Relaxed structures: In0.3125Ga0.6875As0.25Sb0.75/Al0.0625Ga0.9375Sb on GaSb(001)

Each layer is strained to the substrate's lattice, and an alloy is one quasirandom cell.

A superlattice of the two layers (Al2As6Ga37In9Sb42), relaxed in r2SCAN:
96
Lattice="8.6394 0 0 0 8.6394 0 0 0 36.7864" pbc="T T T"
Ga 4.363 4.339 0.682
Ga 8.593 4.342 0.663
Ga 4.345 8.604 0.782
In 8.614 8.611 0.822
Sb 2.153 4.33 2.101
As 2.279 8.628 2.144
Sb 6.483 4.419 2.266
As 6.361 8.537 2.257
In 2.217 2.073 3.716
In 2.185 6.568 3.75
In 6.437 2.041 3.779
Ga 6.439 6.612 3.805
Sb 0.035 2.013 5.406
Sb 8.571 6.628 5.381
Sb 4.298 2.134 5.534
Sb 4.374 6.52 5.455
Ga 4.328 4.344 6.942
In 8.626 4.314 6.937
Ga 0.103 0.01 7.08
Ga 4.238 8.628 7.054
As 2.191 0.01 8.491
Sb 6.469 0.016 8.494
Sb 2.266 4.317 8.543
Sb 6.368 4.296 8.566
Ga 2.2 6.601 9.902
Ga 2.278 2.049 9.994
Ga 6.447 6.505 9.988
Ga 6.341 2.122 10.069
Sb 8.634 2.179 11.407
Sb 0.023 6.461 11.386
As 4.31 2.072 11.513
Sb 4.301 6.533 11.494
Ga 4.309 4.215 12.814
Ga 0.006 4.328 12.889
Ga 4.325 0.06 13.05
In 8.613 8.63 13.125
Sb 2.18 4.297 14.35
Sb 6.453 4.389 14.377
As 2.272 0.029 14.45
As 6.352 8.575 14.53
In 2.188 2.096 16.042
In 6.452 2.109 16.012
Ga 6.409 6.548 15.961
In 2.206 6.552 15.984
Sb 8.535 6.506 17.557
Sb 8.63 2.146 17.723
Sb 4.405 6.495 17.674
Sb 4.33 2.159 17.785
Ga 8.616 4.368 19.136
Ga 4.339 4.355 19.221
Ga 4.344 8.619 19.246
Al 8.614 8.602 19.196
Sb 6.498 4.336 20.731
Sb 2.139 4.358 20.686
Sb 2.156 8.611 20.719
Sb 6.484 8.631 20.772
Ga 2.151 2.173 22.201
Ga 6.489 2.174 22.254
Ga 2.156 6.474 22.263
Ga 6.485 6.472 22.279
Sb 4.308 2.169 23.748
Sb 0.012 2.165 23.765
Sb 0.004 6.478 23.79
Sb 4.317 6.473 23.78
Ga 0.003 0.006 25.293
Ga 4.316 0.007 25.284
Ga 0.004 4.316 25.298
Ga 4.316 4.314 25.291
Sb 2.161 0.002 26.815
Sb 6.48 0.003 26.811
Sb 2.164 4.316 26.815
Sb 6.476 4.315 26.811
Ga 2.163 2.162 28.334
Ga 6.48 2.161 28.336
Ga 2.164 6.476 28.332
Ga 6.479 6.476 28.334
Sb 0.004 2.17 29.856
Sb 4.319 2.155 29.853
Sb 0.006 6.467 29.858
Sb 4.317 6.482 29.859
Al 0.011 0.002 31.384
Ga 4.315 0.003 31.385
Ga 0.005 4.316 31.397
Ga 4.316 4.314 31.368
Sb 2.172 0.01 32.931
Sb 6.473 0.001 32.896
Sb 2.18 4.303 32.917
Sb 6.461 4.313 32.895
Ga 6.46 2.154 34.421
Ga 2.187 6.473 34.425
Ga 6.459 6.479 34.404
Ga 2.186 2.16 34.483
Sb 8.61 2.207 35.936
Sb 8.632 6.43 35.882
Sb 4.357 2.134 36.018
Sb 4.334 6.494 35.963
